Relaxed structures: La2PtAs2

In La2PtAs2, one As atom in 12 (6-fold site) was replaced by P, Sn or Bi. All runs used one cell of 30 atoms, in which the atoms and the lattice relaxed.

La2PtAs2 (P63/mmc), relaxed in r2SCAN+D3(BJ):
{"group": "P6_3/mmc", "cell": {"a": 4.357, "c": 15.237}, "sites": [["As", "2a", 0, 0, 0], ["As", "2d", "1/3", "2/3", 0.75], ["La", "4f", "1/3", "2/3", 0.1176], ["Pt", "2b", 0, 0, 0.25]]}

La2PtAs2 (P63/mmc), relaxed in HSE06:
{"group": "P6_3/mmc", "cell": {"a": 4.37, "c": 15.244}, "sites": [["As", "2a", 0, 0, 0], ["As", "2d", "1/3", "2/3", 0.75], ["La", "4f", "1/3", "2/3", 0.118], ["Pt", "2b", 0, 0, 0.25]]}

P substituting for As (6-fold site) in La2PtAs2 (P63/mmc), 1 in 12, relaxed in r2SCAN:
{"group": "P-31m", "cell": {"a": 7.57, "c": 15.317}, "sites": [["As", "1b", 0, 0, 0.5], ["As", "2c", "1/3", "2/3", 0], ["As", "2d", "1/3", "2/3", 0.5], ["As", "6k", 0, 0.334, 0.2498], ["La", "6k", 0, 0.329, 0.8835], ["La", "6k", 0, 0.3339, 0.6181], ["P", "1a", 0, 0, 0], ["Pt", "2e", 0, 0, 0.25], ["Pt", "4h", "1/3", "2/3", 0.248]]}

P substituting for As (6-fold site) in La2PtAs2 (P63/mmc), 1 in 12, relaxed in PBEsol:
{"group": "P-31m", "cell": {"a": 7.5, "c": 15.057}, "sites": [["As", "1b", 0, 0, 0.5], ["As", "2c", "1/3", "2/3", 0], ["As", "2d", "1/3", "2/3", 0.5], ["As", "6k", 0, 0.3342, 0.254], ["La", "6k", 0, 0.3281, 0.8839], ["La", "6k", 0, 0.3341, 0.6177], ["P", "1a", 0, 0, 0], ["Pt", "2e", 0, 0, 0.2463], ["Pt", "4h", "1/3", "2/3", 0.2428]]}

P substituting for As (6-fold site) in La2PtAs2 (P63/mmc), 1 in 12, relaxed in r2SCAN+D3(BJ):
{"group": "P-31m", "cell": {"a": 7.537, "c": 15.208}, "sites": [["As", "1b", 0, 0, 0.5], ["As", "2c", "1/3", "2/3", 0], ["As", "2d", "1/3", "2/3", 0.5], ["As", "6k", 0, 0.334, 0.2498], ["La", "6k", 0, 0.329, 0.8837], ["La", "6k", 0, 0.3339, 0.6179], ["P", "1a", 0, 0, 0], ["Pt", "2e", 0, 0, 0.25], ["Pt", "4h", "1/3", "2/3", 0.2479]]}

P substituting for As (6-fold site) in La2PtAs2 (P63/mmc), 1 in 12, relaxed in HSE06:
{"group": "P-31m", "cell": {"a": 7.56, "c": 15.211}, "sites": [["As", "1b", 0, 0, 0.5], ["As", "2c", "1/3", "2/3", 0], ["As", "2d", "1/3", "2/3", 0.5], ["As", "6k", 0, 0.334, 0.2493], ["La", "6k", 0, 0.3288, 0.8833], ["La", "6k", 0, 0.3341, 0.6184], ["P", "1a", 0, 0, 0], ["Pt", "2e", 0, 0, 0.2508], ["Pt", "4h", "1/3", "2/3", 0.2483]]}

Sn substituting for As (6-fold site) in La2PtAs2 (P63/mmc), 1 in 12, relaxed in r2SCAN:
{"group": "P-31m", "cell": {"a": 7.595, "c": 15.458}, "sites": [["As", "1b", 0, 0, 0.5], ["As", "2c", "1/3", "2/3", 0], ["As", "2d", "1/3", "2/3", 0.5], ["As", "6k", 0, 0.331, 0.2559], ["La", "6k", 0, 0.3306, 0.6165], ["La", "6k", 0, 0.3475, 0.8811], ["Pt", "2e", 0, 0, 0.2384], ["Pt", "4h", "1/3", "2/3", 0.2509], ["Sn", "1a", 0, 0, 0]]}

Sn substituting for As (6-fold site) in La2PtAs2 (P63/mmc), 1 in 12, relaxed in PBEsol:
{"group": "P-31m", "cell": {"a": 7.542, "c": 15.089}, "sites": [["As", "1b", 0, 0, 0.5], ["As", "2c", "1/3", "2/3", 0], ["As", "2d", "1/3", "2/3", 0.5], ["As", "6k", 0, 0.3288, 0.2577], ["La", "6k", 0, 0.3306, 0.6164], ["La", "6k", 0, 0.3522, 0.8802], ["Pt", "2e", 0, 0, 0.2286], ["Pt", "4h", "1/3", "2/3", 0.2504], ["Sn", "1a", 0, 0, 0]]}

Sn substituting for As (6-fold site) in La2PtAs2 (P63/mmc), 1 in 12, relaxed in r2SCAN+D3(BJ):
{"group": "P-31m", "cell": {"a": 7.567, "c": 15.315}, "sites": [["As", "1b", 0, 0, 0.5], ["As", "2c", "1/3", "2/3", 0], ["As", "2d", "1/3", "2/3", 0.5], ["As", "6k", 0, 0.3306, 0.2563], ["La", "6k", 0, 0.3305, 0.6164], ["La", "6k", 0, 0.3484, 0.881], ["Pt", "2e", 0, 0, 0.2362], ["Pt", "4h", "1/3", "2/3", 0.2508], ["Sn", "1a", 0, 0, 0]]}

Sn substituting for As (6-fold site) in La2PtAs2 (P63/mmc), 1 in 12, relaxed in HSE06:
{"group": "P-31m", "cell": {"a": 7.584, "c": 15.357}, "sites": [["As", "1b", 0, 0, 0.5], ["As", "2c", "1/3", "2/3", 0], ["As", "2d", "1/3", "2/3", 0.5], ["As", "6k", 0, 0.3311, 0.2553], ["La", "6k", 0, 0.3302, 0.6167], ["La", "6k", 0, 0.348, 0.881], ["Pt", "2e", 0, 0, 0.2379], ["Pt", "4h", "1/3", "2/3", 0.2516], ["Sn", "1a", 0, 0, 0]]}

Bi substituting for As (6-fold site) in La2PtAs2 (P63/mmc), 1 in 12, relaxed in r2SCAN:
{"group": "P-31m", "cell": {"a": 7.612, "c": 15.426}, "sites": [["As", "1b", 0, 0, 0.5], ["As", "2c", "1/3", "2/3", 0], ["As", "2d", "1/3", "2/3", 0.5], ["As", "6k", 0, 0.3306, 0.2555], ["Bi", "1a", 0, 0, 0], ["La", "6k", 0, 0.3313, 0.6166], ["La", "6k", 0, 0.3488, 0.8779], ["Pt", "2e", 0, 0, 0.243], ["Pt", "4h", "1/3", "2/3", 0.2518]]}

Bi substituting for As (6-fold site) in La2PtAs2 (P63/mmc), 1 in 12, relaxed in PBEsol:
{"group": "P-31m", "cell": {"a": 7.544, "c": 15.141}, "sites": [["As", "1b", 0, 0, 0.5], ["As", "2c", "1/3", "2/3", 0], ["As", "2d", "1/3", "2/3", 0.5], ["As", "6k", 0, 0.3296, 0.2582], ["Bi", "1a", 0, 0, 0], ["La", "6k", 0, 0.3308, 0.6163], ["La", "6k", 0, 0.3513, 0.878], ["Pt", "2e", 0, 0, 0.2353], ["Pt", "4h", "1/3", "2/3", 0.2506]]}

Bi substituting for As (6-fold site) in La2PtAs2 (P63/mmc), 1 in 12, relaxed in r2SCAN+D3(BJ):
{"group": "P-31m", "cell": {"a": 7.579, "c": 15.313}, "sites": [["As", "1b", 0, 0, 0.5], ["As", "2c", "1/3", "2/3", 0], ["As", "2d", "1/3", "2/3", 0.5], ["As", "6k", 0, 0.3305, 0.2559], ["Bi", "1a", 0, 0, 0], ["La", "6k", 0, 0.3312, 0.6164], ["La", "6k", 0, 0.3491, 0.8781], ["Pt", "2e", 0, 0, 0.2419], ["Pt", "4h", "1/3", "2/3", 0.2517]]}

Bi substituting for As (6-fold site) in La2PtAs2 (P63/mmc), 1 in 12, relaxed in HSE06:
{"group": "P-31m", "cell": {"a": 7.602, "c": 15.321}, "sites": [["As", "1b", 0, 0, 0.5], ["As", "2c", "1/3", "2/3", 0], ["As", "2d", "1/3", "2/3", 0.5], ["As", "6k", 0, 0.3308, 0.2546], ["Bi", "1a", 0, 0, 0], ["La", "6k", 0, 0.3309, 0.6169], ["La", "6k", 0, 0.3487, 0.8778], ["Pt", "2e", 0, 0, 0.243], ["Pt", "4h", "1/3", "2/3", 0.253]]}
